Relaxed structures from a DFT study of an adatom of Ti on the Se face on free-standing monolayer WSSe (Janus 2H)

They can include metastable forms and reference structures, such as a clean host or a free molecule. Learned potentials proposed many of the starting structures, and made any amorphous part.

A slab (S36Se36TiW36, charge -2, net moment 6 μB), relaxed in r2SCAN+rVV10:
109
Lattice="19.4011 0 0 -9.7005 16.8018 0 0 0 19" pbc="T T F"
Ti 0.001 0 7.048
Se 0.001 1.953 8.6
Se -8.008 15.826 8.6
Se 8.009 15.825 8.599
Se 3.247 1.874 8.677
Se 6.475 1.87 8.72
Se 9.701 1.868 8.727
Se 12.928 1.87 8.72
Se 16.156 1.874 8.677
Se -1.626 4.68 8.705
Se 1.627 4.68 8.705
Se 4.857 4.672 8.72
Se 8.086 4.668 8.73
Se 11.316 4.668 8.73
Se 14.545 4.672 8.72
Se -3.234 7.472 8.724
Se 0.001 7.471 8.718
Se 3.235 7.472 8.724
Se 6.469 7.467 8.727
Se 9.701 7.466 8.73
Se 12.934 7.467 8.727
Se -4.846 10.264 8.724
Se -1.615 10.268 8.724
Se 1.617 10.268 8.724
Se 4.848 10.265 8.724
Se 8.084 10.26 8.72
Se 11.319 10.26 8.72
Se -6.46 13.053 8.705
Se -3.23 13.067 8.718
Se 0.001 13.067 8.724
Se 3.232 13.067 8.718
Se 6.462 13.053 8.705
Se 9.701 13.054 8.677
Se -4.833 15.871 8.705
Se -1.611 15.867 8.724
Se 1.613 15.867 8.724
Se 4.835 15.871 8.705
W 0 0 10.319
W 3.24 0.02 10.386
W 6.47 0.001 10.414
W 9.701 0.002 10.423
W 12.933 0 10.414
W 16.162 0.02 10.386
W 1.638 2.796 10.386
W 4.848 2.798 10.409
W 8.087 2.8 10.423
W 11.315 2.8 10.423
W 14.555 2.799 10.409
W 17.764 2.796 10.386
W -3.234 5.602 10.414
W 0 5.599 10.405
W 3.235 5.602 10.414
W 6.468 5.603 10.423
W 9.701 5.601 10.428
W 12.934 5.603 10.423
W -4.851 8.4 10.424
W -1.613 8.401 10.418
W 1.614 8.401 10.418
W 4.853 8.4 10.424
W 8.083 8.399 10.423
W 11.32 8.399 10.423
W -6.466 11.199 10.414
W -3.231 11.204 10.418
W 0.001 11.201 10.422
W 3.233 11.204 10.418
W 6.467 11.199 10.414
W 9.701 11.205 10.409
W -4.851 14.003 10.405
W -1.618 13.999 10.418
W 1.619 13.999 10.418
W 4.853 14.003 10.405
W 8.099 13.986 10.386
W 11.304 13.986 10.386
S 0.001 1.842 11.869
S 3.228 1.863 11.928
S 6.462 1.866 11.942
S 12.941 1.866 11.942
S 16.174 1.864 11.928
S -1.614 4.652 11.928
S 1.616 4.652 11.927
S 4.846 4.663 11.942
S 14.556 4.663 11.943
S -3.229 7.465 11.946
S 0.001 7.459 11.942
S 3.231 7.465 11.946
S -4.85 10.272 11.946
S -1.617 10.267 11.947
S 1.619 10.267 11.947
S 4.851 10.272 11.946
S 8.087 10.274 11.942
S 11.316 10.274 11.942
S -6.478 13.077 11.927
S -3.24 13.073 11.942
S 0.001 13.069 11.947
S 3.242 13.073 11.942
S 6.48 13.077 11.928
S 9.701 13.075 11.928
S -8.105 15.881 11.869
S -4.864 15.875 11.927
S -1.62 15.867 11.946
S 1.621 15.867 11.946
S 4.865 15.875 11.927
S 8.106 15.881 11.87
S 9.701 1.867 11.952
S 8.081 4.666 11.952
S 11.321 4.666 11.952
S 6.467 7.468 11.952
S 9.701 7.471 11.952
S 12.935 7.468 11.952

A slab (S36Se36TiW36, charge -2, net moment 2 μB), relaxed in r2SCAN+rVV10:
109
Lattice="19.4011 0 0 -9.7005 16.8018 0 0 0 19" pbc="T T F"
Ti -9.698 16.799 6.958
Se 0 1.92 8.754
Se 3.249 1.874 8.763
Se 6.475 1.87 8.81
Se 9.701 1.867 8.803
Se 12.926 1.87 8.809
Se 16.153 1.875 8.763
Se -1.624 4.677 8.802
Se 1.624 4.677 8.803
Se 4.858 4.671 8.809
Se 8.085 4.667 8.816
Se 11.316 4.667 8.815
Se 14.544 4.671 8.809
Se -3.235 7.471 8.812
Se 0.001 7.471 8.798
Se 3.235 7.471 8.813
Se 6.468 7.466 8.803
Se 9.701 7.465 8.815
Se 12.934 7.466 8.803
Se -4.847 10.263 8.812
Se -1.617 10.267 8.813
Se 1.617 10.267 8.813
Se 4.848 10.263 8.813
Se 8.084 10.258 8.809
Se 11.318 10.258 8.81
Se 9.702 13.05 8.763
Se -6.461 13.056 8.803
Se -3.229 13.065 8.798
Se 0 13.067 8.813
Se 3.23 13.065 8.798
Se 6.461 13.056 8.803
Se -8.036 15.84 8.754
Se 8.038 15.84 8.755
Se -4.837 15.868 8.803
Se -1.612 15.867 8.812
Se 1.612 15.867 8.813
Se 4.838 15.868 8.803
W 0.001 -0.001 10.43
W 3.238 0.038 10.483
W 6.471 0.001 10.503
W 9.7 0.012 10.507
W 12.931 0.001 10.503
W 16.162 0.039 10.483
W 1.655 2.784 10.483
W 4.838 2.793 10.496
W 8.097 2.794 10.507
W 11.305 2.795 10.507
W 14.563 2.792 10.496
W 17.747 2.785 10.482
W -0.001 5.612 10.494
W 3.238 5.602 10.504
W 6.469 5.613 10.508
W 9.701 5.6 10.511
W 12.931 5.613 10.507
W 16.165 5.602 10.503
W -1.605 8.394 10.505
W 1.606 8.395 10.506
W 4.862 8.393 10.508
W 8.074 8.392 10.508
W 11.328 8.391 10.508
W 14.54 8.394 10.507
W -3.233 11.213 10.505
W 0.001 11.2 10.508
W 3.233 11.213 10.506
W 6.468 11.196 10.504
W 9.7 11.215 10.496
W 12.935 11.196 10.503
W -4.84 13.994 10.494
W -1.627 13.994 10.505
W 1.628 13.994 10.505
W 4.84 13.995 10.495
W 8.116 13.975 10.483
W 11.287 13.977 10.483
S 0 1.848 11.975
S 3.236 1.867 12.032
S 6.464 1.87 12.026
S 9.701 1.865 12.042
S 12.938 1.87 12.026
S 16.166 1.867 12.032
S -1.614 4.655 12.014
S 1.614 4.654 12.014
S 4.852 4.661 12.026
S 8.082 4.665 12.033
S 11.319 4.665 12.033
S 14.549 4.661 12.025
S -3.233 7.467 12.029
S 0 7.461 12.036
S 3.233 7.467 12.03
S 6.467 7.467 12.042
S 9.701 7.469 12.033
S 12.935 7.467 12.042
S -4.849 10.267 12.03
S -1.618 10.266 12.03
S 1.619 10.266 12.031
S 4.85 10.267 12.03
S 8.089 10.268 12.026
S 11.313 10.268 12.026
S -6.475 13.076 12.014
S -3.238 13.07 12.036
S 0 13.069 12.03
S 3.239 13.07 12.036
S 6.476 13.076 12.014
S 9.702 13.065 12.032
S -8.099 15.876 11.977
S -4.862 15.871 12.014
S -1.616 15.866 12.03
S 1.617 15.867 12.029
S 4.862 15.871 12.014
S 8.099 15.877 11.975

A slab (S36Se36TiW36, charge -2, net moment 4 μB), relaxed in r2SCAN+rVV10:
109
Lattice="19.4011 0 0 -9.7005 16.8018 0 0 0 19" pbc="T T F"
Ti 6.448 14.951 6.834
Se -0.001 1.868 8.925
Se 3.231 1.864 8.927
Se 6.465 1.866 8.926
Se 9.697 1.864 8.929
Se 12.931 1.863 8.929
Se 16.165 1.864 8.929
Se -1.622 4.664 8.935
Se 1.613 4.664 8.924
Se 4.848 4.665 8.93
Se 8.079 4.663 8.921
Se 11.313 4.666 8.932
Se 14.547 4.661 8.926
Se -3.236 7.467 8.927
Se -0.003 7.465 8.93
Se 3.231 7.465 8.929
Se 6.464 7.465 8.928
Se 9.698 7.467 8.927
Se 12.93 7.465 8.929
Se -4.854 10.265 8.93
Se -1.622 10.263 8.923
Se 1.614 10.269 8.936
Se 4.845 10.261 8.919
Se 8.077 10.269 8.933
Se 11.311 10.265 8.925
Se -6.472 13.067 8.931
Se -3.237 13.065 8.929
Se 0 13.068 8.931
Se 3.232 13.065 8.928
Se 6.467 13.094 8.928
Se 9.696 13.067 8.925
Se 8.056 15.849 8.923
Se -8.09 15.87 8.932
Se -4.854 15.864 8.921
Se -1.621 15.867 8.931
Se 1.613 15.865 8.921
Se 4.871 15.853 8.938
W 6.451 0 10.622
W 12.911 -0.001 10.627
W 16.181 0.006 10.642
W 19.379 0.001 10.624
W 1.616 2.802 10.622
W 4.849 2.793 10.622
W 8.08 2.803 10.621
W 11.316 2.794 10.624
W 14.549 2.799 10.625
W 17.784 2.79 10.626
W 0.006 5.597 10.624
W 3.221 5.597 10.623
W 6.473 5.596 10.622
W 9.684 5.599 10.623
W 12.94 5.598 10.623
W 16.151 5.602 10.625
W -1.621 8.403 10.622
W 1.615 8.394 10.625
W 4.849 8.403 10.622
W 8.082 8.392 10.623
W 11.314 8.402 10.623
W 14.548 8.394 10.624
W -3.229 11.196 10.623
W -0.019 11.199 10.624
W 3.246 11.198 10.626
W 6.444 11.201 10.625
W 9.705 11.204 10.625
W 12.92 11.198 10.623
W -4.852 14.005 10.622
W -1.619 13.995 10.623
W 1.619 14.006 10.625
W 4.843 13.984 10.641
W 8.092 13.998 10.64
W 11.31 13.995 10.625
W -6.457 16.8 10.622
W 0.007 16.796 10.622
S 0.002 1.862 12.15
S 3.231 1.864 12.147
S 6.465 1.865 12.148
S 9.696 1.864 12.146
S 12.929 1.863 12.15
S -1.621 4.666 12.144
S 4.847 4.665 12.145
S 11.312 4.667 12.144
S -0.004 7.465 12.148
S 3.233 7.465 12.148
S 6.464 7.464 12.147
S 9.698 7.465 12.149
S 12.93 7.465 12.148
S -4.855 10.266 12.146
S 1.613 10.268 12.143
S 8.074 10.267 12.142
S -6.47 13.067 12.147
S -3.237 13.065 12.147
S -0.002 13.067 12.148
S -8.09 15.875 12.141
S -1.621 15.868 12.144
S 4.843 15.869 12.15
S 16.165 1.874 12.159
S 1.614 4.663 12.153
S 8.079 4.662 12.153
S 14.546 4.663 12.153
S -3.236 7.467 12.15
S -1.623 10.263 12.155
S 4.849 10.261 12.156
S 11.312 10.265 12.153
S 3.223 13.06 12.158
S 6.468 13.063 12.16
S 9.705 13.061 12.16
S -4.853 15.865 12.153
S 1.611 15.867 12.156
S 8.084 15.863 12.166

A slab (S36Se36TiW36, charge -2, net moment 4 μB), relaxed in HSE06:
109
Lattice="19.3317 0 0 -9.6658 16.7417 0 0 0 19" pbc="T T F"
Ti 0 -0.001 7.044
Se -0.001 1.953 8.606
Se -7.972 15.767 8.604
Se 7.975 15.764 8.603
Se 3.236 1.868 8.679
Se 6.454 1.863 8.73
Se 9.667 1.861 8.736
Se 12.882 1.864 8.733
Se 16.097 1.867 8.678
Se -1.622 4.662 8.717
Se 1.621 4.662 8.717
Se 4.84 4.654 8.733
Se 8.058 4.651 8.741
Se 11.276 4.652 8.741
Se 14.493 4.657 8.73
Se -3.222 7.445 8.735
Se 0.001 7.443 8.729
Se 3.225 7.446 8.737
Se 6.445 7.44 8.736
Se 9.666 7.439 8.741
Se 12.887 7.44 8.736
Se -4.829 10.227 8.737
Se -1.61 10.231 8.737
Se 1.611 10.232 8.737
Se 4.83 10.228 8.735
Se 8.053 10.222 8.729
Se 11.277 10.224 8.733
Se -6.438 13.008 8.718
Se -3.219 13.02 8.729
Se 0 13.021 8.737
Se 3.22 13.02 8.729
Se 6.44 13.006 8.717
Se 9.667 13.006 8.678
Se -4.816 15.815 8.717
Se -1.606 15.81 8.735
Se 1.606 15.811 8.737
Se 4.819 15.814 8.718
W 0.001 0.001 10.313
W 3.227 0.03 10.389
W 6.448 0.002 10.422
W 9.664 0.005 10.43
W 12.888 0 10.421
W 16.108 0.028 10.39
W 1.636 2.778 10.39
W 4.828 2.782 10.412
W 8.06 2.789 10.429
W 11.272 2.79 10.43
W 14.51 2.789 10.412
W 17.693 2.778 10.389
W -3.225 5.583 10.422
W 0 5.578 10.41
W 3.223 5.581 10.42
W 6.447 5.585 10.43
W 9.667 5.581 10.434
W 12.887 5.585 10.429
W -1.606 8.368 10.425
W 1.606 8.369 10.427
W 4.839 8.371 10.43
W 8.052 8.367 10.429
W 11.28 8.366 10.43
W 14.496 8.366 10.43
W -6.443 11.16 10.42
W -3.22 11.167 10.427
W 0.001 11.161 10.429
W 3.223 11.166 10.425
W 6.444 11.157 10.422
W 9.662 11.17 10.412
W -1.615 13.949 10.425
W 1.616 13.948 10.427
W 8.08 13.932 10.389
W 11.254 13.935 10.39
W -4.834 13.953 10.41
W 4.836 13.952 10.41
S -0.001 1.831 11.868
S 3.215 1.856 11.932
S 6.438 1.861 11.944
S 12.898 1.861 11.942
S 16.117 1.856 11.932
S -1.609 4.63 11.927
S 1.61 4.631 11.927
S 4.829 4.642 11.942
S 14.502 4.645 11.944
S -3.218 7.439 11.949
S 0 7.429 11.946
S 3.221 7.438 11.948
S -4.834 10.234 11.948
S 4.834 10.234 11.949
S 8.059 10.236 11.944
S 11.272 10.239 11.942
S -6.459 13.033 11.927
S -3.231 13.028 11.946
S 3.233 13.026 11.946
S 6.461 13.032 11.927
S 9.667 13.029 11.932
S -8.078 15.828 11.868
S -4.85 15.82 11.927
S -1.613 15.81 11.949
S 1.615 15.812 11.948
S 4.852 15.819 11.927
S 8.082 15.824 11.867
S 9.666 1.86 11.956
S 8.054 4.648 11.954
S 11.281 4.65 11.954
S 6.445 7.441 11.956
S 9.665 7.444 11.954
S 12.889 7.44 11.956
S -1.612 10.229 11.95
S 1.614 10.231 11.95
S 0 13.023 11.95

A slab (S36Se36TiW36, net moment 2 μB), relaxed in r2SCAN+rVV10:
109
Lattice="19.4011 0 0 -9.7005 16.8018 0 0 0 19" pbc="T T F"
Se 8.347 16.029 6.58
Ti 7.576 15.572 8.646
Se 3.203 1.849 9.014
Se 6.455 1.862 8.995
Se 9.707 1.865 8.997
Se 12.96 1.864 9.021
Se -1.614 4.631 9.036
Se 1.598 4.635 9.013
Se 14.569 4.639 9.021
Se 4.841 4.659 8.996
Se 8.083 4.666 8.992
Se 11.325 4.664 9
Se -3.23 7.457 9.01
Se 0.001 7.457 9.007
Se 3.233 7.463 9
Se 6.47 7.472 8.997
Se 9.703 7.475 9
Se 12.937 7.469 9.004
Se -4.857 10.275 9.01
Se -1.614 10.269 9.005
Se 1.63 10.274 9.006
Se 4.872 10.288 9.015
Se 8.095 10.29 9.021
Se 11.302 10.297 9.02
Se -6.497 13.088 9.035
Se -3.241 13.073 9.007
Se 0.012 13.075 9.006
Se 3.265 13.085 9.03
Se 6.503 13.14 9.035
Se -4.887 15.868 9.012
Se -1.62 15.869 8.999
Se 1.646 15.876 9.015
Se 4.933 15.862 9.034
Se -0.053 1.774 9.053
Se 16.225 1.79 9.074
Se 9.663 13.156 9.073
Se -8.19 15.869 9.053
W 6.456 -0.001 10.696
W 9.704 0.002 10.696
W 12.961 0.005 10.728
W 1.597 2.775 10.723
W 4.84 2.794 10.697
W 8.081 2.798 10.69
W 11.321 2.798 10.701
W 14.566 2.781 10.736
W -3.229 5.594 10.717
W 0.002 5.594 10.713
W 3.228 5.591 10.696
W 6.465 5.598 10.69
W 9.7 5.6 10.692
W 12.939 5.597 10.701
W -4.848 8.402 10.703
W -1.613 8.4 10.703
W 1.621 8.4 10.699
W 4.855 8.402 10.696
W 8.085 8.404 10.701
W 11.317 8.406 10.7
W -6.47 11.207 10.716
W -3.232 11.204 10.703
W 0.008 11.205 10.701
W 3.247 11.206 10.71
W 6.486 11.221 10.728
W 9.692 11.223 10.736
W -4.855 14.006 10.713
W -1.614 14.005 10.699
W 1.628 14.009 10.71
W -6.498 16.797 10.723
W 17.792 2.775 10.762
W 4.87 14.012 10.761
W 11.3 14.02 10.761
W 9.595 16.741 10.781
W 8.093 14.039 10.869
W 6.506 16.79 10.867
S 3.231 1.865 12.24
S 6.464 1.867 12.222
S 9.696 1.868 12.224
S 12.926 1.867 12.249
S 1.619 4.658 12.238
S 4.849 4.663 12.222
S 8.081 4.665 12.219
S 11.315 4.668 12.226
S 14.547 4.669 12.243
S -3.231 7.471 12.235
S 0.007 7.47 12.233
S 3.237 7.462 12.224
S 6.467 7.461 12.224
S 9.701 7.464 12.226
S 12.933 7.467 12.228
S -4.845 10.267 12.235
S -1.611 10.271 12.229
S 1.623 10.267 12.231
S 4.863 10.261 12.237
S 8.081 10.26 12.249
S 11.317 10.263 12.243
S -3.227 13.071 12.232
S 0.003 13.073 12.23
S 3.229 13.065 12.25
S -4.857 15.874 12.238
S -1.619 15.874 12.224
S 1.618 15.881 12.237
S 0.003 1.836 12.283
S 16.167 1.898 12.326
S -1.61 4.676 12.255
S 6.45 13.049 12.315
S -6.455 13.069 12.255
S 9.729 13.051 12.326
S -8.108 15.886 12.282
S 4.827 15.862 12.314
S 8.074 15.862 12.42

A slab (S36Se36TiW36, net moment 2 μB), relaxed in HSE06:
109
Lattice="19.3317 0 0 -9.6658 16.7417 0 0 0 19" pbc="T T F"
Se 8.281 15.957 6.562
Ti 7.588 15.529 8.648
Se 3.193 1.843 9.045
Se 6.433 1.855 9.03
Se 9.672 1.859 9.032
Se 1.593 4.62 9.047
Se 4.824 4.643 9.03
Se 8.055 4.65 9.027
Se 11.285 4.649 9.036
Se -3.219 7.431 9.047
Se 0 7.431 9.044
Se 3.221 7.437 9.036
Se 6.446 7.446 9.033
Se 9.668 7.448 9.036
Se 12.891 7.442 9.041
Se -4.84 10.238 9.047
Se -1.608 10.232 9.042
Se 1.623 10.237 9.043
Se -3.23 13.026 9.043
Se 0.012 13.028 9.042
Se -4.868 15.81 9.046
Se -1.614 15.812 9.035
Se 1.64 15.819 9.05
Se -0.053 1.774 9.081
Se 16.163 1.791 9.105
Se 12.912 1.859 9.055
Se -1.609 4.617 9.07
Se 14.515 4.626 9.056
Se 4.854 10.25 9.051
Se 8.066 10.251 9.056
Se 11.263 10.258 9.057
Se -6.472 13.039 9.07
Se 3.254 13.038 9.067
Se 6.48 13.092 9.075
Se 9.63 13.105 9.106
Se -8.156 15.809 9.081
Se 4.918 15.805 9.072
W 6.433 -0.001 10.726
W 9.67 0.002 10.726
W 1.592 2.763 10.749
W 4.823 2.784 10.725
W 8.052 2.788 10.72
W 11.281 2.788 10.731
W -3.218 5.574 10.749
W 0.001 5.574 10.744
W 3.216 5.57 10.727
W 6.441 5.578 10.721
W 9.665 5.58 10.724
W 12.892 5.577 10.733
W -4.831 8.372 10.736
W -1.607 8.37 10.736
W 1.615 8.37 10.731
W 4.837 8.371 10.728
W 8.056 8.374 10.732
W 11.276 8.376 10.733
W -6.447 11.167 10.749
W -3.221 11.164 10.735
W 0.007 11.165 10.733
W 3.235 11.166 10.742
W -4.838 13.956 10.743
W -1.609 13.955 10.73
W 1.623 13.959 10.741
W -6.476 16.738 10.749
W 12.915 0.006 10.756
W 14.512 2.773 10.765
W 17.728 2.767 10.789
W 6.463 11.179 10.759
W 9.657 11.181 10.766
W 4.854 13.963 10.792
W 11.26 13.969 10.789
W 9.558 16.68 10.801
W 8.064 13.985 10.897
W 6.483 16.732 10.89
S 6.44 1.86 12.248
S 4.831 4.645 12.248
S 8.052 4.647 12.246
S 0.003 1.824 12.302
S 3.218 1.857 12.263
S 9.661 1.862 12.251
S 12.88 1.86 12.274
S 16.109 1.89 12.348
S 1.613 4.638 12.263
S -1.604 4.658 12.282
S 11.274 4.651 12.254
S 14.495 4.652 12.271
S -3.22 7.444 12.264
S 0.006 7.443 12.261
S 3.226 7.434 12.252
S 6.443 7.434 12.252
S 9.665 7.437 12.254
S 12.887 7.44 12.257
S -4.829 10.231 12.264
S -1.605 10.234 12.258
S 1.617 10.23 12.259
S 4.845 10.224 12.265
S 8.052 10.223 12.276
S 11.276 10.227 12.271
S -6.433 13.023 12.282
S -3.216 13.026 12.26
S 0.003 13.027 12.258
S 3.218 13.019 12.277
S 6.427 13.001 12.343
S -8.085 15.832 12.302
S -4.842 15.818 12.262
S -1.614 15.817 12.25
S 1.614 15.825 12.263
S 4.812 15.809 12.339
S 9.693 13.005 12.351
S 8.045 15.806 12.438

A slab (S36Se36TiW36, charge +2, net moment 2 μB), relaxed in HSE06:
109
Lattice="19.3317 0 0 -9.6658 16.7417 0 0 0 19" pbc="T T F"
Ti 0 0 7.06
Se 0 1.941 8.678
Se 3.255 1.879 8.671
Se 6.464 1.865 8.703
Se 9.666 1.861 8.713
Se 12.868 1.865 8.703
Se 16.077 1.879 8.671
Se -1.626 4.685 8.692
Se 1.626 4.685 8.692
Se 4.847 4.666 8.703
Se 8.06 4.653 8.712
Se 11.272 4.653 8.712
Se 14.485 4.666 8.703
Se 6.445 7.44 8.713
Se 9.666 7.435 8.712
Se 12.887 7.44 8.713
Se -3.225 7.452 8.711
Se 0 7.452 8.711
Se 3.225 7.452 8.711
Se -4.825 10.223 8.711
Se -1.608 10.232 8.718
Se 1.609 10.232 8.718
Se 4.825 10.223 8.711
Se 8.049 10.212 8.703
Se 11.283 10.212 8.703
Se -6.421 12.991 8.692
Se -3.212 13.016 8.711
Se 0 13.019 8.718
Se 3.212 13.016 8.711
Se 6.422 12.991 8.692
Se 9.666 12.983 8.671
Se -7.984 15.771 8.678
Se -4.795 15.808 8.692
Se -1.6 15.809 8.711
Se 1.6 15.809 8.711
Se 4.796 15.807 8.692
Se 7.985 15.771 8.678
W 0 0 10.331
W 3.242 0.019 10.367
W 6.452 0.004 10.399
W 9.666 0.003 10.41
W 12.88 0.004 10.399
W 16.09 0.019 10.367
W 1.638 2.797 10.366
W 4.842 2.795 10.388
W 8.059 2.794 10.408
W 11.273 2.794 10.408
W 14.49 2.795 10.388
W 17.694 2.797 10.367
W 0 5.577 10.392
W 3.23 5.585 10.399
W 6.449 5.582 10.408
W 9.666 5.581 10.411
W 12.883 5.582 10.408
W 16.102 5.585 10.399
W -1.613 8.37 10.41
W 1.613 8.37 10.41
W 4.836 8.369 10.41
W 8.057 8.366 10.408
W 11.276 8.366 10.408
W 14.496 8.369 10.41
W -3.223 11.16 10.41
W 0 11.161 10.415
W 3.224 11.16 10.41
W 6.444 11.152 10.399
W 9.666 11.151 10.388
W 12.888 11.152 10.399
W 8.062 13.925 10.367
W 11.27 13.925 10.367
W -4.836 13.953 10.392
W -1.61 13.953 10.41
W 1.611 13.953 10.41
W 4.836 13.953 10.392
S 0 1.85 11.866
S 3.225 1.862 11.909
S 6.442 1.864 11.927
S 9.666 1.863 11.938
S 12.89 1.864 11.927
S 16.107 1.862 11.909
S -1.616 4.638 11.913
S 1.616 4.638 11.913
S 4.836 4.647 11.927
S 14.496 4.647 11.927
S 8.056 4.651 11.939
S 11.276 4.651 11.939
S -3.224 7.437 11.936
S 0 7.43 11.931
S 3.225 7.437 11.936
S 6.447 7.439 11.938
S 9.666 7.44 11.939
S 12.885 7.439 11.938
S -4.837 10.231 11.936
S -1.613 10.23 11.94
S 1.614 10.23 11.94
S 4.838 10.231 11.936
S 8.059 10.231 11.927
S 11.273 10.231 11.927
S -6.457 13.023 11.913
S -3.231 13.027 11.931
S 0 13.024 11.94
S 3.232 13.027 11.931
S 6.457 13.023 11.914
S 9.666 13.018 11.909
S -8.064 15.817 11.866
S -4.841 15.822 11.913
S -1.613 15.816 11.936
S 1.613 15.816 11.936
S 4.841 15.822 11.914
S 8.064 15.817 11.866

A slab (S36Se36TiW36, charge +1, net moment 3 μB), relaxed in HSE06:
109
Lattice="19.3317 0 0 -9.6658 16.7417 0 0 0 19" pbc="T T F"
Ti 0 0 6.973
Se 0 1.888 8.802
Se 3.234 1.867 8.791
Se 6.453 1.862 8.802
Se 9.666 1.861 8.805
Se 12.88 1.862 8.801
Se 16.098 1.867 8.791
Se -1.618 4.663 8.8
Se 1.619 4.663 8.8
Se 4.839 4.657 8.802
Se 8.057 4.652 8.804
Se 11.275 4.652 8.804
Se 14.493 4.657 8.801
Se -3.223 7.445 8.804
Se 0 7.444 8.805
Se 3.224 7.445 8.804
Se 6.445 7.44 8.805
Se 9.666 7.438 8.804
Se 12.887 7.44 8.805
Se -4.83 10.228 8.804
Se -1.61 10.232 8.806
Se 1.61 10.232 8.806
Se 4.83 10.228 8.804
Se 8.052 10.223 8.802
Se 11.28 10.223 8.802
Se -6.437 13.009 8.8
Se -3.219 13.02 8.805
Se 0 13.02 8.806
Se 3.219 13.02 8.805
Se 6.437 13.009 8.8
Se 9.666 13.008 8.791
Se -8.031 15.798 8.803
Se -4.819 15.812 8.8
Se -1.606 15.811 8.804
Se 1.607 15.811 8.804
Se 4.819 15.812 8.8
Se 8.031 15.798 8.802
W 0 0 10.496
W 3.232 0.014 10.489
W 6.449 0.002 10.497
W 9.666 0.001 10.5
W 12.884 0.002 10.497
W 16.1 0.014 10.489
W 1.628 2.792 10.489
W 4.837 2.792 10.492
W 8.057 2.792 10.499
W 11.275 2.792 10.499
W 14.495 2.792 10.492
W 17.704 2.792 10.489
W 0 5.578 10.494
W 3.226 5.583 10.497
W 6.447 5.581 10.499
W 9.666 5.581 10.5
W 12.885 5.581 10.499
W 16.106 5.583 10.497
W -4.834 8.37 10.5
W -1.612 8.371 10.5
W 1.612 8.371 10.5
W 4.834 8.37 10.5
W 8.056 8.368 10.499
W 11.276 8.368 10.499
W -3.222 11.161 10.5
W 0 11.161 10.501
W 3.223 11.161 10.5
W 6.444 11.156 10.497
W 9.666 11.157 10.492
W 12.888 11.156 10.497
W 8.062 13.936 10.489
W 11.27 13.935 10.489
W -4.835 13.952 10.494
W -1.611 13.952 10.5
W 1.611 13.952 10.5
W 4.835 13.953 10.494
S 0 1.863 12.007
S 3.228 1.864 12.023
S 6.445 1.862 12.023
S 9.666 1.862 12.027
S 12.887 1.862 12.023
S 16.104 1.864 12.022
S -1.614 4.649 12.02
S 1.614 4.649 12.02
S 4.835 4.65 12.023
S 14.497 4.65 12.023
S 8.056 4.651 12.027
S 11.276 4.651 12.027
S -3.223 7.44 12.026
S 0 7.437 12.024
S 3.223 7.44 12.026
S 6.445 7.44 12.027
S 9.666 7.44 12.027
S 12.887 7.44 12.027
S -4.834 10.23 12.026
S -1.612 10.231 12.027
S 1.612 10.231 12.027
S 4.834 10.23 12.026
S 8.057 10.229 12.023
S 11.275 10.229 12.023
S -6.447 13.019 12.02
S -3.225 13.023 12.024
S 0 13.022 12.027
S 3.226 13.023 12.024
S 6.447 13.019 12.02
S 9.666 13.015 12.023
S -8.052 15.81 12.007
S -4.833 15.815 12.02
S -1.611 15.813 12.026
S 1.611 15.813 12.026
S 4.833 15.815 12.02
S 8.053 15.81 12.007

A slab (S36Se36TiW36, net moment 4 μB), relaxed in HSE06:
109
Lattice="19.3317 0 0 -9.6658 16.7417 0 0 0 19" pbc="T T F"
Ti 0 0 6.911
Se 0 1.875 8.835
Se 3.23 1.865 8.849
Se 16.102 1.865 8.849
Se 9.666 13.012 8.848
Se -8.042 15.804 8.835
Se 8.042 15.804 8.835
Se 6.448 1.862 8.866
Se 9.666 1.861 8.868
Se 12.884 1.862 8.866
Se -1.616 4.655 8.863
Se 1.616 4.655 8.863
Se 4.837 4.653 8.866
Se 8.056 4.651 8.869
Se 11.276 4.651 8.869
Se 14.495 4.653 8.866
Se -3.223 7.442 8.867
Se 0 7.441 8.866
Se 3.223 7.442 8.867
Se 6.445 7.44 8.868
Se 9.666 7.439 8.868
Se 12.887 7.44 8.868
Se -4.832 10.229 8.867
Se -1.61 10.231 8.868
Se 1.611 10.231 8.868
Se 4.832 10.229 8.867
Se 8.055 10.226 8.865
Se 11.277 10.226 8.865
Se -6.442 13.015 8.863
Se -3.221 13.021 8.866
Se 0 13.021 8.868
Se 3.222 13.021 8.866
Se 6.443 13.015 8.863
Se -4.826 15.814 8.863
Se -1.609 15.812 8.867
Se 1.61 15.812 8.867
Se 4.827 15.814 8.863
W 0 0 10.539
W 3.223 0.013 10.552
W 6.446 0.002 10.56
W 9.666 0.001 10.562
W 12.886 0.002 10.56
W 16.109 0.013 10.552
W 1.623 2.784 10.552
W 4.835 2.791 10.558
W 8.056 2.791 10.562
W 11.276 2.791 10.562
W 14.497 2.791 10.558
W 17.709 2.784 10.552
W 0 5.577 10.556
W 3.225 5.581 10.559
W 6.446 5.581 10.562
W 9.666 5.581 10.563
W 12.887 5.581 10.562
W 16.107 5.581 10.559
W -4.833 8.371 10.562
W -1.611 8.37 10.561
W 1.611 8.37 10.561
W 4.834 8.371 10.562
W 8.055 8.369 10.562
W 11.277 8.369 10.562
W -3.222 11.161 10.561
W 0 11.161 10.561
W 3.223 11.161 10.561
W 6.445 11.158 10.559
W 9.666 11.159 10.557
W 12.887 11.158 10.559
W 8.066 13.944 10.552
W 11.266 13.944 10.552
W -4.836 13.953 10.556
W -1.611 13.952 10.561
W 1.612 13.952 10.561
W 4.836 13.953 10.556
S 0 1.853 12.069
S 3.224 1.861 12.084
S 6.443 1.861 12.086
S 9.666 1.86 12.089
S 12.889 1.861 12.086
S 16.108 1.861 12.084
S -1.611 4.645 12.08
S 1.612 4.645 12.08
S 4.834 4.649 12.086
S 14.498 4.649 12.086
S 8.055 4.651 12.089
S 11.277 4.651 12.089
S -3.222 7.44 12.087
S 0 7.436 12.085
S 3.222 7.44 12.087
S 6.444 7.441 12.088
S 9.666 7.441 12.089
S 12.888 7.441 12.088
S -4.833 10.232 12.087
S -1.611 10.231 12.087
S 1.612 10.231 12.087
S 4.834 10.231 12.087
S 8.057 10.231 12.086
S 11.276 10.231 12.086
S -6.449 13.023 12.08
S -3.226 13.023 12.085
S 0 13.022 12.087
S 3.226 13.023 12.085
S 6.45 13.023 12.08
S 9.666 13.019 12.083
S -8.061 15.815 12.069
S -4.837 15.815 12.08
S -1.612 15.812 12.087
S 1.612 15.812 12.087
S 4.838 15.815 12.08
S 8.061 15.815 12.069
